Relaxed crystal structures

Bi2CdS4 (C2/m), relaxed in r2SCAN+rVV10:
{"group": "C2/m", "cell": {"a": 13.056, "b": 3.94, "c": 8.51, "beta": 123.1}, "sites": [["Cd", "2a", 0, 0, 0], ["Bi", "4i", 0.3755, 0, 0.2529], ["S", "4i", 0.6709, 0, 0.0834], ["S", "4i", 0.0409, 0, 0.3344]]}

HgSb2S4 (C2/m), relaxed in r2SCAN+rVV10:
{"group": "C2/m", "cell": {"a": 14.427, "b": 3.945, "c": 8.072, "beta": 124.99}, "sites": [["Hg", "2a", 0, 0, 0], ["Sb", "4i", 0.366, 0, 0.2396], ["S", "4i", 0.702, 0, 0.1178], ["S", "4i", 0.0161, 0, 0.308]]}

Bi2CdS4 (C2/m), relaxed in r2SCAN+rVV10:
{"group": "C2/m", "cell": {"a": 12.921, "b": 3.98, "c": 7.443, "beta": 104.1}, "sites": [["Cd", "2a", 0, 0, 0], ["Bi", "4i", 0.7538, 0, 0.2503], ["S", "4i", 0.3778, 0, 0.0874], ["S", "4i", 0.1332, 0, 0.3387]]}

CdSb2S4 (C2/m), relaxed in r2SCAN:
{"group": "C2/m", "cell": {"a": 13.082, "b": 3.861, "c": 8.113, "beta": 107.37}, "sites": [["Cd", "2a", 0, 0, 0], ["Sb", "4i", 0.7513, 0, 0.2365], ["S", "4i", 0.371, 0, 0.062], ["S", "4i", 0.1436, 0, 0.3171]]}

Bi2MgS4 (C2/m), relaxed in r2SCAN:
{"group": "C2/m", "cell": {"a": 12.705, "b": 3.928, "c": 7.742, "beta": 107.03}, "sites": [["Mg", "2a", 0, 0, 0], ["Bi", "4i", 0.7562, 0, 0.2471], ["S", "4i", 0.3822, 0, 0.0778], ["S", "4i", 0.1338, 0, 0.3237]]}

Bi2MgS4 (C2/m), relaxed in r2SCAN+rVV10:
{"group": "C2/m", "cell": {"a": 12.575, "b": 3.913, "c": 7.607, "beta": 106.23}, "sites": [["Mg", "2a", 0, 0, 0], ["Bi", "4i", 0.7566, 0, 0.25], ["S", "4i", 0.3824, 0, 0.0807], ["S", "4i", 0.1309, 0, 0.3281]]}

CaBi2S4 (C2/m), relaxed in r2SCAN+rVV10:
{"group": "C2/m", "cell": {"a": 13.535, "b": 4.017, "c": 7.271, "beta": 101.94}, "sites": [["Ca", "2a", 0, 0, 0], ["Bi", "4i", 0.7476, 0, 0.2489], ["S", "4i", 0.3734, 0, 0.0955], ["S", "4i", 0.1353, 0, 0.3519]]}

Bi2MgS4 (R-3m), relaxed in r2SCAN+rVV10:
{"group": "R-3m", "cell": {"a": 3.925, "c": 37.391}, "sites": [["Mg", "3a", 0, 0, 0], ["Bi", "6c", 0, 0, 0.4225], ["S", "6c", 0, 0, 0.1285], ["S", "6c", 0, 0, 0.2964]]}

Bi2MgS4 (Cm), relaxed in r2SCAN+rVV10:
{"group": "Cm", "cell": {"a": 13.244, "b": 3.925, "c": 6.886, "beta": 101.07}, "sites": [["Bi", "2a", 0, 0, 0], ["Bi", "2a", 0.7529, 0, 0.2877], ["Mg", "2a", 0.2567, 0, 0.7716], ["S", "2a", 0.3799, 0, 0.122], ["S", "2a", 0.1401, 0, 0.4084], ["S", "2a", 0.6389, 0, 0.8964], ["S", "2a", 0.8603, 0, 0.6734]]}
